Relaxed point defects in Li2Cu2SiTe4 (Pnma)

Each is one defect in a periodic cell, named by the atoms that it adds and removes. Nearby atoms may have rearranged, and its site needn't be the most stable one. Unless it was free, the lattice is the bulk crystal's, which may come from another functional.

One interstitial H atom (Cu16HLi16Si8Te32, charge +1), relaxed in r2SCAN:
73
Lattice="0 8.659 -7.0188 0 8.659 7.0188 14.7441 0 0" pbc="T T T"
Cu 12.385 8.671 -6.03
Te 2.588 8.51 -5.441
Te 13.572 6.517 -5.191
Te 9.941 8.519 -5.104
Te 13.346 10.837 -5.088
Cu 5.066 8.633 -4.574
Si 1.283 6.518 -4.535
Li 8.477 10.838 -4.429
Li 3.485 10.76 -3.679
Li 11.355 6.498 -3.398
Li 6.321 6.434 -2.606
Si 13.348 10.833 -2.561
Cu 9.729 4.338 -2.512
Cu 9.712 8.68 -2.508
Cu 9.729 13.005 -2.516
H 1.342 12.547 -2.13
Te 1.403 6.527 -1.983
Te 4.897 8.793 -1.961
Te 4.797 4.167 -1.933
Te 4.792 12.812 -1.932
Te 1.128 10.691 -1.844
Te 8.543 2.183 -1.684
Te 8.547 10.849 -1.68
Te 12.185 4.184 -1.602
Te 12.169 8.817 -1.595
Te 12.186 12.859 -1.589
Te 8.795 15.167 -1.553
Te 8.801 6.504 -1.546
Si 6.092 2.172 -1.008
Cu 2.339 4.345 -1.008
Cu 2.55 8.548 -0.975
Si 6.097 10.823 -0.995
Cu 2.331 13.071 -0.988
Li 13.646 6.486 -0.933
Li 13.642 15.194 -0.918
Li 4.092 6.41 -0.101
Li 4.085 15.225 -0.092
Li 10.74 2.181 0.108
Li 10.739 10.84 0.132
Li 1.108 2.161 0.875
Cu 12.394 4.348 0.993
Si 8.689 6.501 0.992
Cu 12.387 8.675 1.005
Li 1.113 10.811 0.987
Cu 12.398 13.01 1.013
Si 8.692 15.161 0.986
Te 5.982 2.165 1.531
Te 5.971 10.814 1.541
Te 2.565 4.475 1.593
Te 2.604 8.493 1.592
Te 2.569 13.155 1.586
Te 6.234 6.48 1.683
Te 6.239 15.128 1.675
Te 13.575 6.511 1.817
Te 9.951 4.491 1.91
Te 9.938 8.519 1.915
Te 9.948 13.152 1.911
Te 13.341 10.837 1.955
Cu 5.031 4.326 2.489
Si 1.286 6.494 2.473
Cu 5.066 8.635 2.497
Cu 5.032 12.978 2.489
Li 8.471 10.838 2.591
Li 3.426 10.787 3.389
Li 11.361 6.519 3.615
Li 6.297 6.46 4.422
Cu 9.719 8.681 4.511
Si 13.447 10.833 4.497
Te 1.408 6.575 5.037
Te 4.847 8.805 5.093
Te 1.179 10.848 5.144
Te 12.174 8.83 5.416
Cu 2.401 8.731 6.005

One interstitial H atom (Cu16HLi16Si8Te32, charge -1), loosely relaxed in r2SCAN:
73
Lattice="0 8.659 -7.0188 0 8.659 7.0188 14.7441 0 0" pbc="T T T"
Cu 12.36 8.659 -6.024
Te 2.523 8.488 -5.49
Te 13.563 6.499 -5.196
Te 9.9 8.499 -5.125
Te 13.321 10.819 -5.054
Cu 4.952 8.579 -4.576
Si 1.283 6.493 -4.51
Li 8.467 10.815 -4.356
Li 3.354 10.827 -3.614
Li 11.349 6.481 -3.415
Li 6.221 6.511 -2.605
Cu 9.785 4.275 -2.482
Cu 9.672 8.62 -2.517
Si 13.441 10.815 -2.511
Cu 9.696 12.92 -2.499
Te 1.36 6.515 -1.96
Te 4.723 4.245 -1.946
Te 4.78 8.83 -1.947
Te 4.778 12.872 -1.86
Te 1.145 10.829 -1.802
Te 12.245 4.213 -1.599
Te 8.746 6.435 -1.578
Te 12.134 8.817 -1.602
Te 8.509 10.779 -1.624
Te 12.161 12.824 -1.597
Te 8.719 15.087 -1.569
Cu 2.274 4.337 -0.989
Cu 2.339 8.661 -0.981
Si 6.028 10.833 -0.979
Cu 2.323 13.015 -0.978
Li 13.636 6.54 -0.904
Li 13.62 15.143 -0.923
Si 6.509 2.99 -0.63
Li 3.975 6.485 -0.174
Li 4.062 15.3 -0.236
H 7.219 4.218 -0.097
Li 10.706 2.228 0.011
Li 10.734 10.841 0.13
Li 1.077 2.172 0.935
Cu 12.378 4.333 1.018
Si 8.603 6.443 0.971
Cu 12.349 8.651 0.999
Li 1.113 10.798 0.969
Cu 12.375 12.993 1.012
Si 8.639 15.136 0.978
Te 2.558 4.463 1.605
Te 2.561 8.462 1.613
Te 5.887 10.729 1.555
Te 2.541 13.131 1.617
Te 5.97 2.126 1.682
Te 6.152 6.46 1.661
Te 6.188 15.094 1.667
Te 13.556 6.499 1.835
Te 9.907 4.445 1.904
Te 9.889 8.464 1.891
Te 9.921 13.136 1.915
Te 13.326 10.816 1.952
Si 1.274 6.464 2.525
Li 8.399 10.817 2.514
Cu 5.008 12.932 2.486
Cu 5.033 4.304 2.586
Cu 4.983 8.566 2.664
Li 11.339 6.424 3.599
Li 3.462 10.702 3.576
Li 6.172 6.611 4.425
Cu 9.732 8.541 4.479
Si 13.455 10.825 4.5
Te 1.353 6.498 5.058
Te 4.953 8.919 5.212
Te 1.148 10.803 5.21
Te 8.583 10.768 5.234
Te 12.165 8.812 5.413
Cu 2.479 8.655 5.876

One interstitial H atom (Cu16HLi16Si8Te32, atomic moments summing to 0.6 μB), loosely relaxed in r2SCAN:
73
Lattice="0 8.659 -7.0188 0 8.659 7.0188 14.7441 0 0" pbc="T T T"
Cu 12.361 8.642 -6.061
Te 2.559 8.525 -5.398
Te 13.564 6.511 -5.188
Te 9.922 8.514 -5.099
Te 13.266 10.823 -5.123
Si 1.278 6.504 -4.496
Cu 5.025 8.675 -4.527
Li 8.483 10.844 -4.418
Li 3.465 10.865 -3.638
Li 11.357 6.507 -3.403
Li 6.265 6.486 -2.577
Cu 9.712 4.349 -2.502
Cu 9.681 8.661 -2.502
Si 13.33 10.855 -2.548
Cu 9.684 13.034 -2.503
Te 4.784 4.185 -1.895
Te 1.417 6.545 -1.93
Te 4.872 8.829 -1.916
Te 4.867 12.88 -1.916
Te 1.279 10.643 -1.836
Te 8.536 2.189 -1.67
Te 8.541 10.851 -1.674
Te 12.169 4.2 -1.616
Te 12.123 8.779 -1.597
Te 12.11 12.929 -1.565
Te 8.743 6.498 -1.538
Te 8.741 15.192 -1.535
H 0.927 12.397 -1.288
Si 6.086 2.192 -0.978
Cu 2.31 4.335 -0.98
Si 6.098 10.847 -0.978
Cu 2.431 12.965 -1.028
Li 13.631 6.503 -0.914
Cu 2.533 8.577 -0.85
Li 13.628 15.182 -0.905
Li 4.038 6.406 -0.062
Li 4.025 15.21 -0.065
Li 10.757 2.179 0.108
Li 10.754 10.844 0.112
Li 1.049 2.159 0.906
Cu 12.38 4.36 0.968
Si 8.665 6.508 0.998
Cu 12.371 8.665 0.993
Li 1.132 10.737 0.992
Cu 12.365 13.02 1.015
Si 8.652 15.17 1.002
Te 5.978 2.191 1.561
Te 2.541 4.465 1.623
Te 5.963 10.844 1.564
Te 2.557 13.132 1.598
Te 6.212 6.52 1.698
Te 2.604 8.483 1.68
Te 6.199 15.16 1.706
Te 13.565 6.507 1.829
Te 9.935 4.507 1.919
Te 9.92 8.522 1.922
Te 13.328 10.838 1.944
Te 9.91 13.158 1.924
Cu 5.018 4.365 2.488
Si 1.272 6.483 2.538
Cu 5.005 13.004 2.52
Cu 5.063 8.679 2.555
Li 8.465 10.842 2.604
Li 3.389 10.843 3.428
Li 11.356 6.52 3.62
Li 6.278 6.561 4.432
Cu 9.703 8.683 4.518
Si 13.427 10.834 4.494
Te 1.418 6.511 5.089
Te 4.81 8.842 5.137
Te 1.154 10.832 5.183
Te 12.163 8.811 5.395
Cu 2.349 8.696 6.053
